Relaxed point defects in SiWTc2 (P4/mmm)

Each is one defect in a periodic cell, named by the atoms that it adds and removes. Nearby atoms may have rearranged, and its site needn't be the most stable one. Unless it was free, the lattice is the bulk crystal's, which may come from another functional.

One interstitial H atom (HSi8Tc16W8), relaxed in r2SCAN with the lattice free:
33
Lattice="0 0 12.0943 6.0893 0 18.1414 0 6.089 -18.1414" pbc="T T T"
W 3.025 6.083 -9.085
Tc 1.503 4.558 -7.496
Si 3.047 6.064 -6.082
Tc 1.503 4.568 -4.627
Tc 1.503 4.568 -1.449
Si 3.047 3.062 -0.035
Si 3.047 6.064 0.006
Si 6.052 6.067 -0.034
Tc 1.516 1.519 1.262
Tc 1.503 4.558 1.421
Tc 4.546 4.561 1.424
H 1.24 1.519 3.009
W 3.019 3.034 3.009
W 6.065 6.079 3.009
Tc 4.546 4.561 4.595
Tc 1.516 1.519 4.757
Si 3.047 3.062 6.053
Si 6.052 6.067 6.052
Tc 1.507 1.519 7.515
Tc 4.546 4.565 7.471
W 3.025 3.043 9.056
W 6.065 3.047 9.056
W 6.067 6.084 9.056
Tc 1.507 1.519 10.597
Tc 4.552 1.519 10.648
Tc 4.546 4.565 10.642
Si 6.052 3.059 12.099
Tc 4.543 1.519 13.517
W 3.019 0.003 15.103
W 6.067 3.042 15.103
Tc 4.543 1.518 16.69
Si 6.052 3.059 18.108
Tc 4.552 1.518 19.559
